Relaxed structures from a DFT study of these cases:
- bulk tetragonal (P4mm) PbTiO3; stress-free
- bulk rock-salt TiN; stress-free
- a shorted capacitor of tetragonal (P4mm) PbTiO3 (001) between TiN(001) electrodes; 17 cation planes thick, ending in TiO2, rock-salt TiN strained to fit the film, abrupt single-domain model

They can include metastable forms, forms that only their symmetry keeps from distorting, and reference structures, such as a clean host or a free molecule. Many lattices were held, and may come from another functional. Learned potentials proposed many of the starting structures, and made any amorphous part.

A periodic stack of film and electrode (10 N, 26 O, 8 Pb and 19 Ti atoms), relaxed in r2SCAN+rVV10 with its third lattice vector free:
63
Lattice="3.8785 0 0 0 3.8785 0 0 0 46.0451" pbc="T T T"
O 1.939 0 1.552
O 0 1.939 1.552
Ti 1.939 1.939 1.882
O 1.939 1.939 3.658
Pb 0 0 4.096
O 1.939 0 5.704
O 0 1.939 5.704
Ti 1.939 1.939 6.025
O 1.939 1.939 7.805
Pb 0 0 8.232
O 1.939 0 9.849
O 0 1.939 9.849
Ti 1.939 1.939 10.161
O 1.939 1.939 11.947
Pb 0 0 12.355
O 1.939 0 13.983
O 0 1.939 13.983
Ti 1.939 1.939 14.283
O 1.939 1.939 16.077
Pb 0 0 16.459
O 1.939 0 18.099
O 0 1.939 18.099
Ti 1.939 1.939 18.378
O 1.939 1.939 20.185
Pb 0 0 20.524
O 1.939 0 22.189
O 0 1.939 22.189
Ti 1.939 1.939 22.431
O 1.939 1.939 24.265
Pb 0 0 24.534
O 1.939 0 26.255
O 0 1.939 26.255
Ti 1.939 1.939 26.434
O 1.939 1.939 28.3
Pb 0 0 28.481
O 1.939 0 30.326
O 0 1.939 30.326
Ti 1.939 1.939 30.397
Ti 1.939 0 32.365
Ti 0 1.939 32.365
N 1.939 1.939 32.491
N 0 0 32.656
Ti 1.939 1.939 34.513
N 1.939 0 34.753
N 0 1.939 34.753
Ti 0 0 34.872
N 1.939 1.939 36.928
N 0 0 36.952
Ti 1.939 0 36.986
Ti 0 1.939 36.986
Ti 0 0 39.041
N 1.939 0 39.187
N 0 1.939 39.187
Ti 1.939 1.939 39.224
N 0 0 41.19
Ti 1.939 0 41.444
Ti 0 1.939 41.444
N 1.939 1.939 41.468
O 1.939 0 43.444
O 0 1.939 43.444
Ti 1.939 1.939 43.79
O 1.939 1.939 45.563
Pb 0 0 45.993
